Relaxed surfaces of Ca2Co3O8 (C2/m)

Miller indices refer to the conventional cell with roughly a = 10.8 Å, b = 5.7 Å, c = 4.9 Å, beta = 109.5°. A slab's termination, or an adsorbate's site, needn't be the most stable one. Unless it was free, the lattice is the bulk crystal's, which may come from another functional.

A (331) slab (16 Ca, 24 Co and 64 O atoms), relaxed in PBEsol:
104
Lattice="6.093 0 0 -1.6259 15.6517 0 0 0 27.992" pbc="T T F"
O 3.05 0.988 7.615
Ca 5.41 0.823 7.92
O -0.664 14.87 7.932
O 3.324 3.873 8.126
O 0.884 2.374 8.203
Co 0.871 15.228 8.568
Co 2.529 2.367 8.819
O 2.855 12.347 9.068
Ca -0.921 12.281 9.256
O 2.655 15.134 9.327
Co 3.026 4.993 9.45
O 0.772 10.646 9.373
O 4.246 2.122 9.583
Ca -0.292 3.714 9.677
O 4.646 5.666 9.701
O 0.717 13.752 9.686
O 2.225 0.94 10.039
O 1.952 3.703 10.046
Co 2.331 10.896 9.972
O 2.346 6.323 10.45
O 4.405 8.069 10.409
Co 2.401 13.622 10.379
Ca 0.581 7.877 10.599
O 4.134 10.813 10.711
Co 3.978 0.78 10.778
O 2.201 9.377 11.023
O 4.116 13.439 11.018
Co 4.007 6.509 11.24
O 5.669 0.91 11.43
Ca -0.423 14.998 11.373
O 2.095 12.196 11.506
Co 3.891 9.239 11.698
O 1.918 14.87 11.659
O -0.261 3.485 11.932
O -0.387 6.403 12.136
O 3.682 1.782 12.247
Co 3.843 12.057 12.225
Ca 2.071 3.355 12.275
O 3.692 5.003 12.35
O -0.492 9.043 12.383
O 3.594 7.679 12.69
Ca 1.027 10.611 12.75
Co 5.359 1.957 12.88
O -0.571 12.224 12.925
O 3.403 10.453 13.025
Co 5.342 4.811 13.145
Co -0.767 7.653 13.574
O -0.463 14.785 13.59
O 3.5 13.028 13.712
O 1.002 1.914 13.756
O 0.928 4.62 13.884
Ca 1.885 14.625 13.899
O 5.082 0.583 14.106
Ca 2.5 6.23 14.09
O 5.008 3.289 14.233
O 0.885 7.828 14.278
O 4.848 6.071 14.4
Co -0.942 13.203 14.415
Co 0.668 0.392 14.844
O 0.982 10.402 14.964
Co 0.651 3.247 15.11
O 4.956 8.631 15.064
Ca 3.358 10.245 15.24
O 0.791 13.177 15.3
O 2.319 0.201 15.639
O -1.216 11.813 15.607
Ca 3.939 1.849 15.715
O 2.328 3.421 15.742
Co 0.542 8.798 15.765
O -1.321 14.452 15.854
O 0.178 1.719 16.057
O 2.466 5.985 16.331
Co 0.494 11.616 16.291
O 2.29 8.66 16.483
O 0.341 4.294 16.56
Ca 4.808 5.857 16.617
Co 0.378 14.346 16.749
O 0.269 7.416 16.971
O 2.184 11.478 16.967
Co 2.032 4.423 17.211
O 0.251 10.042 17.279
Ca 3.804 12.978 17.39
O 2.039 14.532 17.54
Co 1.984 7.234 17.611
O -0.02 12.787 17.581
O 4.058 1.5 17.943
O 3.785 4.264 17.95
Co 2.054 9.96 18.017
Ca 0.209 1.489 18.312
O 3.667 7.103 18.304
O -0.262 15.189 18.288
O 1.764 3.082 18.406
Co 2.984 0.211 18.54
O 3.613 10.21 18.617
O 1.729 5.721 18.662
Ca -0.787 8.574 18.734
O 1.53 8.508 18.922
Co 3.481 2.837 19.171
Co 3.514 5.627 19.422
O 5.126 2.829 19.787
O 2.686 1.33 19.864
Ca 0.6 4.381 20.07
O 5.049 5.985 20.057
O 2.96 4.216 20.375

A (221) slab (20 Ca, 30 Co and 80 O atoms), relaxed in PBEsol:
130
Lattice="12.243 0 0 5.9378 11.2835 0 0 0 25.4182" pbc="T T F"
O 8.532 4.583 7.523
O 14.653 4.583 7.523
O 4.577 3.027 7.872
O 10.698 3.027 7.872
Ca 6.138 4.635 7.878
Ca 12.259 4.635 7.878
O 4.51 6.23 8.195
O 10.632 6.23 8.195
Co 2.974 3.095 8.521
Co 9.095 3.095 8.521
O 10.498 10.725 8.455
O 16.619 10.725 8.455
Co 9.066 5.799 8.737
Co 15.187 5.799 8.737
Ca 5.73 1.371 9.241
Ca 11.851 1.371 9.241
O 7.326 3.047 9.161
O 13.447 3.047 9.161
Co 9.02 11.114 9.192
Co 15.142 11.114 9.192
O 7.246 5.76 9.433
O 13.368 5.76 9.433
O 7.254 11.104 9.385
O 13.375 11.104 9.385
O 3.372 1.564 9.513
O 9.494 1.564 9.513
O 7.053 8.515 9.625
O 13.175 8.515 9.625
Ca 4.768 8.578 9.582
Ca 10.889 8.578 9.582
O 9.169 7.098 10.006
O 15.291 7.098 10.006
O 3.172 4.277 10.051
O 9.294 4.277 10.051
O 9.179 9.853 10.434
O 15.3 9.853 10.434
Co 7.528 4.249 10.658
Co 13.65 4.249 10.658
Co 7.445 7.132 10.702
Co 13.567 7.132 10.702
Co 7.42 9.861 10.784
Co 13.541 9.861 10.784
O 5.833 4.021 11.257
O 11.954 4.021 11.257
O 5.725 7.226 11.384
O 11.846 7.226 11.384
Ca 4.213 5.636 11.495
Ca 10.334 5.636 11.495
O 5.662 9.854 11.498
O 11.784 9.854 11.498
O 5.69 1.394 11.552
O 11.811 1.394 11.552
O 7.92 5.692 11.739
O 14.042 5.692 11.739
Ca 3.31 1.519 11.85
Ca 9.432 1.519 11.85
O 1.682 3.072 11.992
O 7.803 3.072 11.992
O 7.665 8.456 12.027
O 13.786 8.456 12.027
O 7.653 11.197 12.075
O 13.774 11.197 12.075
Co 6.136 2.855 12.624
Co 12.257 2.855 12.624
Co 0 0 12.709
Co 6.122 0 12.709
Co 5.924 8.429 12.794
Co 12.045 8.429 12.794
O 4.407 0.087 13.343
O 10.528 0.087 13.343
O 4.395 2.827 13.391
O 10.516 2.827 13.391
O 10.378 8.212 13.426
O 16.499 8.212 13.426
Ca 8.749 9.764 13.568
Ca 14.871 9.764 13.568
O 4.139 5.591 13.679
O 10.261 5.591 13.679
O 6.397 1.43 13.921
O 12.518 1.43 13.921
Ca 7.847 5.647 13.923
Ca 13.968 5.647 13.923
O 6.369 9.889 13.866
O 12.491 9.889 13.866
O 6.335 4.057 14.034
O 12.456 4.057 14.034
O 6.227 7.263 14.162
O 12.348 7.263 14.162
Co 4.64 1.422 14.634
Co 10.761 1.422 14.634
Co 4.614 4.152 14.716
Co 10.736 4.152 14.716
Co 4.531 7.035 14.761
Co 10.653 7.035 14.761
O 2.881 1.43 14.984
O 9.002 1.43 14.984
O 2.89 4.185 15.412
O 9.011 4.185 15.412
O 8.887 7.007 15.367
O 15.009 7.007 15.367
Ca 7.291 2.705 15.836
Ca 13.413 2.705 15.836
O 5.006 2.769 15.794
O 11.128 2.769 15.794
O 8.687 9.719 15.905
O 14.809 9.719 15.905
O 4.805 0.18 16.033
O 10.927 0.18 16.033
O 4.813 5.523 15.985
O 10.935 5.523 15.985
Co 3.039 0.17 16.226
Co 9.161 0.17 16.226
Ca 6.329 9.912 16.177
Ca 12.451 9.912 16.177
O 4.734 8.237 16.257
O 10.855 8.237 16.257
Co 2.994 5.485 16.681
Co 9.115 5.485 16.681
Co 9.086 8.188 16.897
Co 15.207 8.188 16.897
O 1.562 0.559 16.963
O 7.683 0.559 16.963
O 7.549 5.053 17.223
O 13.671 5.053 17.223
Ca 5.922 6.649 17.541
Ca 12.043 6.649 17.541
O 7.483 8.256 17.546
O 13.604 8.256 17.546
O 3.527 6.7 17.895
O 9.649 6.7 17.895

A (021) slab (20 Ca, 30 Co and 80 O atoms), relaxed in PBEsol:
130
Lattice="8.8866 0 0 -0.6853 13.1647 0 0 0 26.9665" pbc="T T F"
O 3.607 4.645 7.675
O 3.264 11.227 7.675
O 1.976 1.17 7.766
O 8.554 2.322 7.786
O 1.633 7.753 7.766
O 8.211 8.904 7.786
Ca 4.017 0.299 8.138
Ca 3.674 6.881 8.138
O 6.413 4.13 8.155
O 6.07 10.712 8.154
Co 0.539 0.932 8.632
Co 0.196 7.514 8.632
Co 7.091 2.575 8.753
Ca 1.431 3.78 8.834
Co 4.739 3.96 8.787
Co 6.748 9.157 8.752
Ca 1.088 10.362 8.833
Co 4.396 10.542 8.787
O 5.293 2.13 8.887
O 4.951 8.713 8.888
O 0.63 5.935 9.533
O 0.287 12.518 9.533
O 7.745 0.973 9.56
O 7.402 7.556 9.56
O 5.131 5.303 9.949
O 4.789 11.885 9.949
O 3.345 3.703 9.994
O 3.002 10.285 9.994
O 7.971 3.356 10.063
O 7.627 9.939 10.063
O 3.392 0.065 10.207
O 3.049 6.647 10.207
O 1.193 1.861 10.272
O 0.85 8.443 10.272
Ca 7.365 5.467 10.503
Ca 7.023 12.049 10.503
Co 1.786 0.27 11.056
Co 8.417 1.945 11.144
Co 3.741 5.162 11.09
Co 1.443 6.852 11.056
Co 8.074 8.528 11.144
Co 3.398 11.744 11.09
Ca 4.705 1.735 11.267
Ca 4.363 8.317 11.267
O 0.129 0.354 11.844
O -0.214 6.936 11.844
O 6.865 1.975 12.134
O 2.107 5.373 12.053
O 6.522 8.557 12.135
O 1.764 11.955 12.053
O 4.357 3.808 12.179
O 4.014 10.39 12.179
O 2.652 1.205 12.381
O 2.309 7.787 12.381
O 0.023 3.075 12.45
O 4.428 6.259 12.498
O -0.32 9.657 12.45
O 4.086 12.841 12.498
O 6.784 4.692 12.636
O 6.441 11.274 12.636
Ca 2.199 3.308 13.074
Ca 1.856 9.891 13.074
Co 7.415 3.142 13.436
Co 7.072 9.725 13.436
Co 5.116 4.788 13.483
Co 2.817 6.434 13.531
Co 4.773 11.371 13.483
Co 2.475 13.017 13.531
Ca 8.033 6.269 13.892
Ca 7.691 12.851 13.892
O 3.448 4.885 14.331
O 3.106 11.468 14.331
O 5.804 3.318 14.468
O 1.323 6.502 14.516
O 5.461 9.9 14.468
O 0.981 13.084 14.516
O 7.923 1.79 14.586
O 7.58 8.372 14.586
O 3.71 1.019 14.832
O 5.875 5.769 14.788
O 3.367 7.602 14.832
O 5.532 12.351 14.788
O 8.125 4.203 14.913
O 7.782 10.786 14.914
O 1.56 2.641 15.122
O 1.217 9.223 15.122
Ca 5.87 1.26 15.699
Ca 5.527 7.842 15.699
Co 2.158 1.049 15.823
Co 1.815 7.631 15.823
Co -0.097 2.725 15.911
Co 6.492 4.415 15.876
Co -0.44 9.307 15.911
Co 6.149 10.998 15.876
Ca 2.867 4.11 16.464
Ca 2.524 10.692 16.463
O 0.496 1.133 16.695
O 0.153 7.716 16.695
O 7.183 2.929 16.759
O 6.84 9.512 16.76
O 2.261 6.22 16.903
O 1.919 12.803 16.903
O 5.101 4.273 17.017
O 6.887 5.874 16.972
O 4.758 10.856 17.017
O 6.544 12.456 16.972
O 2.83 2.021 17.406
O 0.716 3.641 17.434
O 2.487 8.603 17.406
O 0.373 10.224 17.434
O 5.281 0.864 18.079
Ca -0.085 5.797 18.133
O 4.939 7.446 18.08
Ca -0.428 12.379 18.133
Co 3.484 0.42 18.214
Co 5.493 5.617 18.18
Co 3.141 7.002 18.214
Co 5.151 12.199 18.18
Co 1.15 2.062 18.335
Co 0.807 8.645 18.335
Ca 6.558 2.695 18.828
O 3.819 5.446 18.812
Ca 6.215 9.278 18.829
O 3.477 12.029 18.813
O 2.021 0.672 19.181
O 8.599 1.823 19.2
O 1.678 7.255 19.181
O 8.257 8.406 19.201
O 6.625 4.932 19.292
O 6.283 11.514 19.292
